Relaxed structures from a DFT study of an O vacancy in amorphous In-Ga-Zn oxide (In:Ga:Zn = 1:2:1)

They can include metastable forms and reference structures, such as a clean host or a free molecule. Learned potentials proposed many of the starting structures, and made any amorphous part.

A periodic cell (Ga36In18O98Zn18, charge +2), relaxed in HSE06:
170
Lattice="12.8828 0 0 0 12.8828 0 0 0 12.8828" pbc="T T T"
O 3.642 5.717 0.297
Ga 1.323 9.104 0.542
O 3.3 2.703 0.638
O 9.318 6.945 0.552
O 12.729 5.149 0.86
O 10.319 10.069 1.041
Zn 4.678 1.341 1.129
In 1.698 6.238 1.074
Ga 4.572 7.273 1.071
In 11.026 8.053 1.053
In 8.284 10.539 1.14
O 8.646 2.012 1.226
Ga 9.333 3.781 1.301
Zn 12.175 0.909 1.482
O 6.222 6.681 1.539
Ga 2.254 11.96 1.545
Ga 6.147 4.814 1.571
O 0.275 8.031 1.625
O 2.355 10.144 1.621
O 6.857 11.96 1.576
Ga 5.207 11.133 1.681
O 3.972 12.485 1.977
O 7.889 4.622 2.108
Zn 8.116 6.913 2.097
O 3.119 7.48 2.16
O 0.904 12.875 2.357
Zn 3.211 3.683 2.454
O 5.103 9.527 2.513
O 10.595 3.884 2.637
Ga 12.522 4.347 2.565
Ga 7.655 1.396 2.708
O 5.84 1.674 2.664
O 1.693 4.859 2.705
O 7.943 9.089 2.723
O 12.751 2.507 2.947
O 4.896 4.628 2.94
O 11.065 0.336 3.122
O 11.113 7.957 3.16
Zn 3.242 9.12 3.153
Ga 12.861 8.504 3.425
O 2.902 2.114 3.53
Ga 1.246 1.45 3.558
Ga 6.344 8.996 3.822
Zn 12.519 11.875 3.792
O 8.073 12.828 3.837
O 8.8 6.535 3.885
In 10.692 2.278 4.003
O 0.495 10.189 3.95
O 8.427 2.492 4.114
Zn 8.202 4.445 4.133
O 12.357 5.374 4.104
Zn 4.582 1.455 4.154
In 9.554 8.916 4.166
O 10.568 10.699 4.154
Ga 9.786 12.282 4.256
Ga 5.109 5.732 4.405
Zn 10.671 6.096 4.53
In 1.512 5.709 4.616
O 5.346 7.571 4.551
O 1.114 7.725 4.625
O 0.704 0.436 4.989
O 5.924 10.519 4.975
O 3.305 9.594 5.112
O 6.648 5.128 5.305
O 7.737 8.732 5.328
O 3.522 5.821 5.432
O 3.715 12.72 5.547
O 10.075 0.762 5.564
In 7.877 0.918 5.755
O 1.501 3.951 5.796
In 1.258 9.583 5.84
Ga 4.342 11.003 5.789
O 4.859 2.373 5.91
O 11.372 2.958 5.873
O 9.399 4.939 5.859
In 8.135 6.689 5.949
O 10.206 7.697 5.863
Ga 7.316 10.344 6.14
O 8.691 11.535 6.188
Ga 1.945 0.171 6.301
In 3.944 7.772 6.266
Zn 6.271 3.69 6.654
O 6.242 12.771 6.697
Ga 0.066 3.461 6.761
In 3.232 3.619 6.881
O 12.354 9.582 6.881
Ga 11.245 1.165 6.988
Ga 4.673 0.9 7.075
O 1.462 11.457 7.054
O 7.633 2.417 7.177
Ga 10.14 3.946 7.179
O 2.152 8.302 7.281
Ga 10.929 8.537 7.273
O 0.125 1.688 7.44
O 2.803 1.386 7.46
O 4.469 10.806 7.626
O 4.869 4.4 7.752
O 11.898 4.649 7.757
Ga 9.491 11.397 7.833
O 11.073 12.36 7.782
O 5.196 7.579 7.884
O 7.197 10.002 7.934
O 7.928 6.989 8.005
O 10.237 2.233 8.118
In 12.665 11.183 8.226
O 10.111 9.772 8.432
O 1.874 3.804 8.577
Ga 6.729 8.336 8.595
In 6.3 11.83 8.638
O 11.328 7.449 8.733
O 9.308 4.337 8.887
O 5.209 0.807 8.952
In 8.37 1.885 9.035
Zn 5.138 5.858 8.95
Ga 1.485 8.256 8.972
O 8.383 12.493 8.989
Ga 12.164 5.882 9.092
In 1.284 1.78 9.177
Ga 3.835 10.261 9.243
Ga 8.31 5.784 9.362
O 1.013 6.485 9.38
O 0.31 9.632 9.637
Zn 10.763 3.287 9.875
Ga 2.175 5.045 9.876
O 3.029 8.731 9.9
O 6.706 5.182 10.006
O 0.04 12.751 10.045
O 5.446 10.642 10.146
O 2.857 11.493 10.149
O 3.672 6.032 10.247
O 12.518 2.561 10.345
In 11.163 8.859 10.273
Ga 4.428 1.557 10.441
O 6.652 8.18 10.394
O 2.617 1.447 10.665
O 4.611 3.365 10.735
O 11.604 5.085 10.665
O 9.158 6.677 10.7
Zn 9.412 12.158 10.674
O 10.111 1.325 10.818
O 7.527 2.35 10.854
O 10.646 10.708 11.011
Ga 6.403 3.78 11.121
In 1.078 11.315 11.082
Ga 11.933 0.996 11.304
Ga 3.369 7.507 11.293
O 1.912 4.332 11.562
Ga 5.897 9.472 11.602
Zn 3.85 11.982 11.743
Zn 8.089 7.778 11.808
Ga 10.34 5.967 11.935
O 11.403 7.607 11.928
O 5.037 0.717 12.039
In 12.774 3.929 12.061
Zn 8.749 1.449 12.27
Ga 3.776 4.088 12.302
O 1.852 7.721 12.338
O 4.679 8.212 12.347
O 8.381 12.349 12.261
Zn 1.969 1.579 12.51
O 7.5 9.4 12.537
Zn 6.53 12.436 12.474
O 10.085 4.23 12.583
O 0.133 10.237 12.567
O 5.135 10.902 12.697
Ga 11.292 10.997 12.71
O 2.112 12.444 12.651
O 0.063 1.97 12.811
O 11.523 12.77 12.797
O 5.802 4.021 12.864

A periodic cell (Ga36In18O98Zn18, charge +2), relaxed in r2SCAN:
170
Lattice="12.8828 0 0 0 12.8828 0 0 0 12.8828" pbc="T T T"
O 3.697 5.583 0.344
O 0.006 10.045 0.493
O 3.32 2.644 0.611
O 12.793 5.033 0.778
Ga 4.595 7.204 0.758
O 9.557 7.2 0.784
Ga 1.529 9.003 0.858
In 1.735 6.176 0.989
O 6.389 6.724 1.015
In 11.271 8.67 1.036
Zn 4.799 1.327 1.078
O 8.497 2.162 1.21
O 9.953 10.412 1.153
Ga 9.28 3.851 1.327
In 7.895 10.196 1.338
O 6.687 11.836 1.314
Zn 12.183 0.916 1.447
Ga 6.238 4.909 1.498
Ga 4.972 11.094 1.476
Ga 2.203 11.986 1.573
O 2.583 10.212 1.734
O 3.19 7.617 1.867
O 0.491 7.79 1.858
O 3.922 12.562 1.929
O 7.943 4.831 2.195
Zn 3.292 3.635 2.439
Zn 8.624 6.831 2.382
O 5.346 9.525 2.381
O 0.821 12.822 2.45
O 10.655 3.929 2.529
Ga 12.568 4.356 2.531
O 5.825 1.659 2.696
O 1.77 4.846 2.679
O 10.849 0.649 2.812
Ga 7.651 1.53 2.764
O 4.979 4.731 2.86
O 8.071 8.854 2.903
O 12.799 2.554 3.099
O 11.142 8.233 3.114
Zn 3.506 9.044 3.106
O 2.892 2.103 3.546
Ga 0.047 8.275 3.593
Ga 1.239 1.415 3.678
O 8.098 12.864 3.762
Ga 6.437 8.961 3.853
Zn 12.685 11.684 3.945
In 10.749 2.422 4.05
O 12.382 5.453 4.044
Ga 9.905 12.475 4.004
Zn 4.514 1.228 4.115
O 8.473 2.592 4.131
O 0.594 9.982 4.112
Zn 8.278 4.493 4.241
O 8.98 6.393 4.166
O 10.787 10.93 4.183
Ga 5.209 5.686 4.416
O 5.382 7.541 4.411
In 9.752 9.103 4.377
In 1.57 5.591 4.621
Zn 10.796 5.999 4.897
O 1.106 7.556 4.929
O 6.1 10.532 4.863
O 3.409 9.557 4.951
O 0.762 0.277 5.095
O 3.641 12.607 5.295
O 6.731 5.15 5.365
O 10.185 0.811 5.478
O 3.634 5.722 5.465
O 7.876 8.761 5.486
Ga 4.466 11.011 5.594
In 7.943 0.733 5.789
O 4.934 2.351 5.785
O 1.554 3.851 5.764
O 10.449 7.786 5.94
O 11.49 3.03 5.967
In 1.371 9.444 5.973
O 9.493 5.013 6.208
In 8.201 6.735 6.164
In 4.065 7.825 6.188
Ga 7.34 10.419 6.223
O 8.764 11.556 6.161
Ga 2.097 0.054 6.37
Zn 6.43 3.597 6.523
In 3.374 3.686 6.748
O 6.126 12.639 6.682
Ga 0.191 3.5 6.914
Ga 11.339 1.234 6.977
O 7.615 2.246 7.148
Ga 4.915 1.105 7.176
O 12.592 9.541 7.227
O 4.601 10.405 7.335
O 5.597 7.227 7.442
Ga 11.087 8.549 7.45
O 2.592 8.589 7.432
O 1.745 11.363 7.418
O 2.99 1.323 7.456
O 0.259 1.704 7.496
Ga 10.284 3.989 7.484
O 11.304 12.356 7.636
O 5.071 4.085 7.8
Ga 9.669 11.515 7.783
O 12.036 4.738 7.877
O 7.188 10.11 8.015
O 10.252 2.236 8.14
O 8.114 7.262 8.237
Ga 6.625 8.414 8.401
O 10.157 9.849 8.447
O 2.008 3.919 8.481
Ga 3.096 10.153 8.467
In 12.749 11.174 8.548
Zn 5.352 5.678 8.731
In 5.793 11.65 8.736
O 11.15 7.395 8.915
O 8.566 12.551 8.875
O 5.486 0.968 8.982
In 8.418 1.755 9.012
O 9.404 4.559 9.131
In 1.537 1.858 9.153
Ga 12.113 5.889 9.301
Ga 8.432 6.04 9.58
O 3.824 11.459 9.607
Ga 2.271 5.198 9.792
O 3.797 6.202 9.798
O 0.915 6.535 9.753
O 5.59 8.73 9.877
O 2.651 9.04 10.032
O 6.769 5.429 10.146
O 0.042 12.637 10.168
O 12.822 2.586 10.302
O 12.823 9.706 10.274
In 10.625 8.8 10.416
Ga 4.621 1.584 10.48
Ga 4.01 7.873 10.468
Zn 8.516 11.447 10.466
Ga 1.069 8.223 10.615
O 6.62 11.218 10.638
O 2.8 1.262 10.666
O 4.706 3.425 10.699
Zn 10.153 3.691 10.723
O 7.636 2.488 10.796
O 11.564 5.147 10.926
O 9.071 7.032 11.013
O 10.269 1.832 11.115
Ga 6.49 3.889 11.114
O 10.145 10.653 11.114
Ga 11.986 1.148 11.193
O 2.113 4.363 11.442
Zn 3.554 11.941 11.423
Ga 5.852 9.666 11.554
In 0.207 11.302 11.784
In 0.134 3.885 11.951
O 11.546 7.744 12.012
O 5.114 0.75 12.067
O 4.712 8.172 12.121
Ga 10.421 6.225 12.199
O 8.562 12.544 12.238
Zn 8.707 1.593 12.264
Ga 3.853 4.007 12.296
O 1.704 7.812 12.311
Zn 6.546 12.381 12.293
Zn 2.034 1.471 12.481
O 9.616 4.533 12.537
O 7.409 9.24 12.453
O 4.738 10.839 12.524
Zn 7.802 7.378 12.583
O 1.964 12.295 12.605
O 11.622 12.663 12.636
Ga 10.11 11.636 12.695
O 0.139 1.915 12.826
O 5.905 3.941 12.881

A periodic cell (Ga36In18O98Zn18, charge +2), relaxed in HSE06:
170
Lattice="12.8828 0 0 0 12.8828 0 0 0 12.8828" pbc="T T T"
O 3.676 5.571 0.331
O 12.851 10.039 0.478
O 3.322 2.637 0.604
Ga 4.581 7.184 0.736
O 12.843 5.007 0.789
O 9.546 7.212 0.779
Ga 1.485 9.007 0.844
In 1.742 6.185 1.017
O 6.373 6.717 0.99
In 11.239 8.681 1.025
Zn 4.793 1.32 1.077
O 9.935 10.415 1.135
O 8.504 2.17 1.211
Ga 9.291 3.854 1.331
In 7.895 10.178 1.335
O 6.71 11.822 1.307
Zn 12.184 0.9 1.45
Ga 6.245 4.913 1.485
Ga 4.997 11.104 1.479
Ga 2.203 11.972 1.563
O 2.54 10.196 1.729
O 3.209 7.592 1.876
O 0.492 7.79 1.864
O 3.919 12.544 1.916
O 7.951 4.847 2.178
Zn 3.295 3.637 2.439
Zn 8.634 6.839 2.386
O 5.341 9.554 2.408
O 0.832 12.816 2.446
O 10.674 3.915 2.519
Ga 12.582 4.345 2.538
O 5.836 1.646 2.692
O 1.787 4.855 2.697
O 10.863 0.652 2.842
Ga 7.661 1.552 2.775
O 4.999 4.734 2.857
O 8.066 8.867 2.914
O 12.81 2.551 3.114
O 11.139 8.264 3.095
Zn 3.501 9.051 3.084
O 2.893 2.096 3.54
Ga 0.038 8.287 3.586
Ga 1.245 1.403 3.671
O 8.099 0.012 3.791
Ga 6.435 8.971 3.859
In 10.749 2.427 4.049
O 12.39 5.443 4.045
Zn 12.681 11.685 3.959
Ga 9.901 12.494 4.025
Zn 4.519 1.239 4.12
O 8.503 2.622 4.107
O 0.578 9.98 4.137
Zn 8.275 4.512 4.224
O 8.998 6.399 4.168
O 10.765 10.941 4.19
Ga 5.216 5.695 4.41
O 5.409 7.544 4.426
In 9.761 9.109 4.377
In 1.572 5.605 4.62
Zn 10.814 6.005 4.913
O 1.072 7.552 4.929
O 3.409 9.542 4.947
O 6.11 10.518 4.893
O 0.788 0.272 5.095
O 3.662 12.593 5.312
O 6.738 5.155 5.361
O 3.635 5.745 5.442
O 10.172 0.822 5.497
O 7.91 8.763 5.495
Ga 4.465 10.986 5.597
In 7.937 0.704 5.819
O 4.923 2.344 5.795
O 1.56 3.893 5.788
O 10.482 7.81 5.932
O 11.48 3.038 5.96
In 1.361 9.421 5.974
O 9.509 5.037 6.222
In 8.223 6.739 6.153
In 4.061 7.816 6.176
Ga 7.356 10.405 6.24
O 8.763 11.556 6.182
Ga 2.115 0.038 6.368
Zn 6.422 3.592 6.513
O 6.13 12.635 6.705
In 3.366 3.673 6.756
Ga 0.175 3.513 6.892
Ga 11.333 1.252 6.987
O 7.602 2.229 7.146
Ga 4.905 1.09 7.174
O 12.606 9.556 7.244
O 4.589 10.407 7.341
O 2.981 1.326 7.446
O 2.594 8.589 7.409
O 1.749 11.366 7.431
O 0.245 1.738 7.504
Ga 10.287 4.01 7.496
O 5.558 7.243 7.458
Ga 11.103 8.563 7.45
O 11.326 12.367 7.631
O 5.058 4.095 7.774
Ga 9.696 11.528 7.784
O 12.04 4.745 7.88
O 7.168 10.101 8.022
O 10.24 2.256 8.136
O 8.087 7.238 8.217
Ga 6.615 8.406 8.398
O 10.165 9.857 8.44
O 2.028 3.926 8.489
Ga 3.087 10.145 8.458
In 12.764 11.191 8.549
Zn 5.339 5.675 8.725
In 5.765 11.635 8.738
O 11.168 7.412 8.917
O 8.608 12.569 8.877
O 5.452 0.943 8.981
In 8.418 1.757 8.999
In 1.535 1.903 9.143
O 9.421 4.578 9.137
Ga 12.114 5.895 9.307
Ga 8.42 6.036 9.572
O 3.817 11.429 9.618
Ga 2.271 5.201 9.798
O 3.797 6.192 9.814
O 0.916 6.535 9.756
O 5.614 8.699 9.898
O 2.659 9.012 10.008
O 6.769 5.402 10.125
O 0.008 12.62 10.182
O 12.832 2.585 10.315
O 12.839 9.71 10.278
In 10.656 8.815 10.408
Ga 4.6 1.565 10.478
Ga 4.022 7.864 10.46
Zn 8.505 11.45 10.451
O 2.78 1.264 10.644
Ga 1.082 8.224 10.61
O 6.61 11.206 10.627
O 4.709 3.398 10.707
Zn 10.162 3.703 10.729
O 7.648 2.49 10.775
O 11.579 5.155 10.935
O 9.058 7.023 11.002
O 10.288 1.851 11.134
Ga 6.486 3.874 11.104
O 10.122 10.636 11.114
Ga 11.99 1.152 11.201
O 2.113 4.34 11.428
Zn 3.557 11.915 11.435
Ga 5.85 9.657 11.557
In 0.187 11.305 11.789
In 0.143 3.884 11.956
O 11.516 7.755 12.014
O 5.099 0.729 12.06
O 4.687 8.178 12.12
Ga 10.402 6.236 12.185
O 8.557 12.551 12.216
Zn 8.716 1.598 12.26
Ga 3.847 3.997 12.29
O 1.685 7.817 12.315
Zn 6.543 12.364 12.283
Zn 2.03 1.463 12.463
O 9.63 4.543 12.547
O 7.392 9.235 12.466
O 4.753 10.831 12.536
Zn 7.796 7.377 12.572
O 1.955 12.275 12.599
O 11.606 12.658 12.641
Ga 10.094 11.636 12.678
O 0.138 1.907 12.822
O 5.908 3.953 12.869

A periodic cell (Ga36In18O98Zn18, charge +2), relaxed in r2SCAN:
170
Lattice="12.8828 0 0 0 12.8828 0 0 0 12.8828" pbc="T T T"
O 5.884 3.888 0.022
O 12.788 10.188 0.299
O 3.662 5.508 0.463
O 3.303 2.602 0.594
Ga 1.347 9.167 0.762
Zn 4.831 1.337 0.924
O 12.738 5.188 0.858
O 9.491 7.132 0.864
Ga 4.622 7.11 0.957
In 1.72 6.302 1.136
In 11.223 8.644 1.072
O 8.725 2.07 1.24
O 6.436 6.623 1.152
O 10.005 10.427 1.263
O 6.714 11.853 1.328
Zn 12.294 0.887 1.406
Ga 9.36 3.817 1.378
In 7.954 10.24 1.379
Ga 2.302 12.02 1.438
Ga 5.027 11.081 1.472
Ga 6.263 4.776 1.56
O 2.519 10.22 1.685
O 4.006 12.584 1.832
O 0.509 7.993 1.94
O 3.285 7.447 2.154
O 1.07 0.162 2.294
O 7.963 4.7 2.25
Zn 3.331 3.804 2.377
Zn 8.376 6.783 2.371
O 5.262 9.525 2.41
O 5.923 1.725 2.488
Ga 12.535 4.453 2.579
Ga 7.719 1.466 2.683
O 10.646 3.932 2.673
O 1.729 4.898 2.739
O 12.815 2.609 2.903
O 5.015 4.739 2.931
O 7.961 8.824 2.895
O 11.236 0.272 3.033
O 11.166 8.295 3.147
Zn 3.408 9.099 3.085
Ga 1.409 1.67 3.468
O 3.067 2.35 3.631
Ga 0.031 8.572 3.644
O 8.191 12.836 3.678
Zn 12.808 12.064 3.815
Zn 4.654 1.219 3.916
Ga 6.358 8.977 3.855
In 10.875 2.284 4.013
O 8.53 2.537 4.099
O 12.382 5.546 4.088
O 0.498 10.301 4.121
Ga 9.916 12.296 4.097
O 8.95 6.481 4.163
Zn 8.346 4.462 4.291
In 9.611 8.866 4.37
Ga 5.195 5.702 4.489
O 5.389 7.549 4.51
In 1.543 5.801 4.622
O 10.367 10.713 4.711
O 6.082 10.579 4.832
O 3.524 12.664 4.796
O 0.717 0.712 4.892
Zn 10.788 6.02 4.938
O 1.157 7.818 4.935
O 3.444 9.655 4.956
O 6.717 5.083 5.394
Ga 4.425 11.2 5.392
O 10.201 0.771 5.457
O 3.572 5.812 5.496
O 7.778 8.722 5.543
In 7.99 1.017 5.645
O 5.817 1.609 5.628
O 1.43 4.052 5.778
O 11.453 3.005 5.922
Ga 2.114 0.302 6
O 10.401 7.711 6.029
In 1.416 9.755 5.973
O 9.44 4.94 6.128
In 8.191 6.694 6.192
In 4.017 7.877 6.194
Ga 7.291 10.38 6.215
O 8.33 11.854 6.417
Zn 6.483 3.449 6.501
In 3.146 3.73 6.826
Ga 11.338 1.234 6.948
Ga 0.096 3.544 6.892
O 1.571 11.693 6.875
O 3.112 1.561 6.985
O 5.045 11.967 6.98
Ga 4.861 0.934 7.091
O 7.858 2.357 7.255
O 12.635 9.578 7.273
Ga 11.072 8.65 7.444
O 2.882 9.127 7.436
O 0.26 1.738 7.461
Ga 10.184 3.939 7.458
O 5.387 7.116 7.545
O 4.983 3.895 7.599
O 11.228 12.376 7.634
O 11.924 4.766 7.833
Ga 9.581 11.569 7.78
O 6.717 9.95 7.894
O 10.363 2.226 8.183
O 8.008 7.136 8.246
In 0.029 11.399 8.337
O 9.961 9.859 8.367
O 1.866 3.845 8.544
Ga 6.517 8.238 8.463
Zn 5.28 5.449 8.676
O 5.454 0.933 8.883
O 11.068 7.419 8.884
In 6.002 11.684 8.901
Ga 2.897 10.072 9.019
O 8.447 12.507 8.995
In 8.561 1.741 9.139
O 9.371 4.49 9.127
In 1.151 1.827 9.318
Ga 12.039 5.917 9.258
Ga 8.374 5.944 9.613
O 1.603 11.199 9.656
Ga 2.195 5.11 9.841
O 0.874 6.445 9.755
O 4.237 11.054 9.771
O 3.817 5.956 9.888
O 12.724 0.086 10.143
O 6.713 5.249 10.063
O 5.737 8.408 10.094
O 2.714 8.624 10.169
Ga 4.549 1.566 10.368
O 12.505 2.822 10.374
In 10.704 8.78 10.447
O 12.727 9.418 10.35
O 2.717 1.299 10.533
Zn 10.372 3.663 10.62
Ga 4.131 7.581 10.644
Zn 8.654 11.413 10.581
O 4.657 3.375 10.713
Ga 1.026 8.073 10.717
O 6.78 11.067 10.74
O 7.475 2.308 10.845
O 11.517 5.261 10.924
O 10.084 1.793 11.003
Ga 6.449 3.784 11.132
O 8.969 6.905 11.068
O 10.272 10.637 11.184
Ga 11.832 1.238 11.301
In 0.323 11.306 11.437
Zn 3.623 11.898 11.4
O 2.056 4.303 11.494
Ga 5.865 9.566 11.622
O 5.057 0.629 11.913
In 0.063 4.021 12.059
O 11.458 7.693 12.118
Zn 8.643 1.548 12.282
Ga 3.797 3.994 12.301
Ga 10.348 6.186 12.259
O 4.712 8.056 12.302
Zn 6.572 12.325 12.285
O 8.63 12.478 12.347
Zn 2.01 1.475 12.411
O 1.645 7.773 12.446
O 4.773 10.771 12.549
O 2.014 12.312 12.492
O 9.766 4.418 12.593
Zn 7.778 7.342 12.625
O 7.395 9.188 12.588
O 11.646 12.745 12.679
O 0.132 2.005 12.789
Ga 10.241 11.61 12.775

A periodic cell (Ga36In18O98Zn18, charge +2), relaxed in HSE06:
170
Lattice="12.8828 0 0 0 12.8828 0 0 0 12.8828" pbc="T T T"
O 5.884 3.912 0.013
O 12.779 10.192 0.272
O 3.646 5.485 0.483
O 3.3 2.588 0.589
Ga 1.321 9.167 0.755
Zn 4.815 1.326 0.927
O 12.776 5.17 0.876
Ga 4.611 7.085 0.936
O 9.479 7.136 0.867
In 11.202 8.65 1.068
O 8.722 2.08 1.244
In 1.72 6.31 1.159
O 6.422 6.62 1.156
O 9.989 10.421 1.23
O 6.732 11.821 1.31
Zn 12.289 0.869 1.404
Ga 9.372 3.817 1.392
In 7.955 10.209 1.372
Ga 2.297 12.006 1.424
Ga 5.044 11.081 1.467
Ga 6.269 4.779 1.559
O 2.489 10.213 1.682
O 4.002 12.563 1.803
O 0.494 7.997 1.937
O 3.291 7.451 2.136
O 7.97 4.705 2.245
O 1.075 0.157 2.282
Zn 3.338 3.824 2.392
Zn 8.389 6.783 2.384
O 5.261 9.55 2.435
O 5.93 1.711 2.48
Ga 12.55 4.452 2.596
Ga 7.724 1.486 2.694
O 10.659 3.918 2.682
O 1.742 4.92 2.765
O 12.829 2.615 2.918
O 5.036 4.744 2.943
O 7.963 8.834 2.91
O 11.239 0.288 3.05
O 11.156 8.319 3.136
Zn 3.409 9.104 3.068
Ga 1.419 1.661 3.449
O 3.071 2.343 3.614
Ga 0.021 8.58 3.635
O 8.194 12.863 3.69
Zn 12.816 12.069 3.82
Zn 4.671 1.239 3.928
Ga 6.361 8.986 3.86
In 10.89 2.291 4.017
O 8.527 2.549 4.109
O 12.391 5.541 4.099
O 0.49 10.298 4.129
Ga 9.912 12.319 4.102
O 8.96 6.479 4.174
Zn 8.339 4.471 4.296
In 9.621 8.881 4.377
Ga 5.203 5.717 4.496
O 5.419 7.558 4.529
In 1.546 5.814 4.636
O 10.358 10.729 4.684
O 3.559 12.648 4.777
O 0.75 0.709 4.881
Zn 10.798 6.03 4.948
O 1.132 7.819 4.927
O 6.099 10.568 4.854
O 3.452 9.644 4.955
O 6.721 5.091 5.404
Ga 4.437 11.181 5.386
O 10.201 0.794 5.458
O 3.572 5.859 5.472
O 5.826 1.596 5.635
O 7.815 8.728 5.562
In 8 1.028 5.653
O 1.442 4.1 5.828
O 11.465 3.013 5.916
Ga 2.152 0.279 5.964
O 10.422 7.728 6.026
In 1.416 9.737 5.963
O 9.448 4.955 6.145
In 8.213 6.704 6.19
In 4.019 7.877 6.188
Ga 7.317 10.383 6.226
O 8.343 11.862 6.417
Zn 6.478 3.445 6.503
O 1.587 11.682 6.836
Ga 11.333 1.266 6.949
Ga 0.088 3.559 6.893
In 3.126 3.689 6.864
O 3.128 1.544 6.953
O 5.027 11.95 6.982
Ga 4.871 0.915 7.087
O 7.826 2.328 7.274
O 12.643 9.592 7.267
Ga 11.083 8.664 7.445
O 2.869 9.113 7.424
O 0.249 1.766 7.48
Ga 10.188 3.971 7.482
O 4.964 3.913 7.571
O 5.364 7.14 7.558
O 11.244 12.402 7.617
O 11.928 4.778 7.846
Ga 9.601 11.59 7.774
O 6.724 9.957 7.896
O 10.345 2.251 8.169
O 7.992 7.122 8.238
O 9.981 9.881 8.348
In 0.041 11.43 8.274
Ga 6.52 8.243 8.454
O 1.873 3.828 8.573
Zn 5.264 5.457 8.66
O 5.42 0.898 8.888
O 11.084 7.442 8.893
In 5.938 11.65 8.904
Ga 2.862 10.053 9.007
O 8.497 12.526 8.991
In 8.568 1.74 9.141
O 9.382 4.509 9.139
In 1.117 1.842 9.339
Ga 12.037 5.928 9.273
Ga 8.349 5.936 9.612
O 1.562 11.184 9.611
O 0.877 6.436 9.763
O 4.191 11.036 9.773
Ga 2.194 5.101 9.855
O 3.81 5.949 9.89
O 6.697 5.221 10.036
O 5.739 8.413 10.083
O 12.724 0.095 10.163
O 2.714 8.609 10.162
Ga 4.524 1.548 10.369
O 12.495 2.834 10.399
In 10.748 8.799 10.448
O 12.754 9.398 10.382
O 2.693 1.308 10.523
Zn 10.377 3.676 10.631
Ga 4.14 7.577 10.621
Zn 8.637 11.416 10.558
O 4.649 3.35 10.728
Ga 1.042 8.052 10.73
O 6.761 11.059 10.719
O 7.489 2.322 10.837
O 11.527 5.275 10.938
O 10.089 1.803 11.002
Ga 6.435 3.773 11.125
O 8.931 6.858 11.084
O 10.249 10.625 11.17
Ga 11.826 1.239 11.317
In 0.33 11.303 11.41
Zn 3.64 11.875 11.426
O 2.049 4.298 11.503
Ga 5.87 9.548 11.619
O 5.048 0.606 11.905
In 0.062 4.022 12.076
O 11.418 7.703 12.125
Zn 8.656 1.554 12.282
Ga 3.787 3.98 12.308
Ga 10.324 6.191 12.255
O 4.727 8.02 12.28
Zn 6.577 12.308 12.273
O 8.623 12.484 12.318
Zn 2.001 1.467 12.404
O 1.642 7.767 12.46
O 2.01 12.294 12.48
O 9.805 4.416 12.618
Zn 7.761 7.329 12.631
O 7.392 9.178 12.584
O 4.779 10.735 12.555
Ga 10.225 11.607 12.749
O 11.618 12.751 12.684
O 0.125 2.003 12.791
